Relaxed structures: P-6m2 NbN(10-10) on Pm-3m SrMg(100)

2 cells of NbN(10-10) on 1 of SrMg(100), with [1-21-3] along [010]; the film is strained by +2.9% and +0.2% in the plane and −0.7% along its normal. The learned potential PET-MAD placed the film on the substrate, for up to three pairs of terminations. DFT then relaxed up to 6 Å on each side of the interface, with the rest of the substrate held and the rest of the film rigid, and the same atoms of each slab alone.

The interface (3 Mg, 10 N, 10 Nb and 3 Sr atoms), relaxed in r2SCAN+rVV10:
26
Lattice="4.1791 0 0 0 4.1791 0 0 0 35.84" pbc="T T F"
Sr 4.177 0.006 7.027
Mg 2.089 2.093 9.095
Sr 4.176 0 11.156
Mg 2.088 2.087 13.221
Sr 4.178 4.174 15.127
Mg 2.088 2.084 16.401
N 1.056 1.05 18.02
N 3.119 3.113 18.021
Nb 3.149 1.019 18.776
Nb 1.025 3.143 18.777
N 4.177 2.081 20.466
N 2.087 4.171 20.466
Nb 2.087 2.081 21.315
Nb 4.177 4.171 21.315
N 1.043 1.036 23.009
N 3.133 3.126 23.009
Nb 3.13 1.037 23.852
Nb 1.041 3.126 23.852
N 4.174 2.083 25.538
N 2.084 4.173 25.538
Nb 2.084 2.083 26.395
Nb 4.174 4.172 26.395
N 1.041 1.038 28.083
N 3.13 3.128 28.083
Nb 3.132 1.042 28.88
Nb 1.043 3.132 28.88

The strained slab of P-6m2 NbN(10-10) alone (10 N and 10 Nb atoms), relaxed in r2SCAN+rVV10:
20
Lattice="4.1791 0 0 0 4.1791 0 0 0 24" pbc="T T F"
N 1.039 1.037 6.657
N 3.129 3.127 6.657
Nb 3.129 1.038 7.223
Nb 1.039 3.127 7.223
N 4.174 2.082 8.996
N 2.084 4.172 8.996
Nb 2.084 2.082 9.816
Nb 4.174 4.171 9.816
N 1.04 1.037 11.519
N 3.13 3.127 11.519
Nb 3.127 1.038 12.362
Nb 1.037 3.127 12.362
N 4.17 2.084 14.048
N 2.081 4.173 14.048
Nb 2.081 2.084 14.905
Nb 4.17 4.173 14.905
N 1.038 1.04 16.593
N 3.127 3.129 16.593
Nb 3.129 1.043 17.39
Nb 1.04 3.133 17.39

The interface (3 Mg, 10 N, 10 Nb and 3 Sr atoms), relaxed in r2SCAN+rVV10:
26
Lattice="4.1791 0 0 0 4.1791 0 0 0 38.4" pbc="T T F"
Mg 2.089 2.089 7.502
Sr 0 0 9.546
Mg 2.093 2.092 11.635
Sr 0.039 4.144 13.611
Mg 2.162 2.018 15.529
Sr 0.172 4.005 17.827
N 1.678 0.372 20.043
N 3.795 2.488 20.043
Nb 1.687 2.479 20.739
Nb 3.761 0.405 20.82
N 0.646 1.431 22.478
N 2.735 3.52 22.477
Nb 2.736 1.43 23.323
Nb 0.649 3.516 23.324
N 1.694 0.383 25.022
N 3.783 2.473 25.022
Nb 3.78 0.384 25.866
Nb 1.691 2.474 25.866
N 0.645 1.43 27.551
N 2.735 3.52 27.551
Nb 2.735 1.43 28.409
Nb 0.645 3.52 28.409
N 1.691 0.386 30.097
N 3.781 2.475 30.097
Nb 3.783 0.39 30.894
Nb 1.693 2.479 30.894
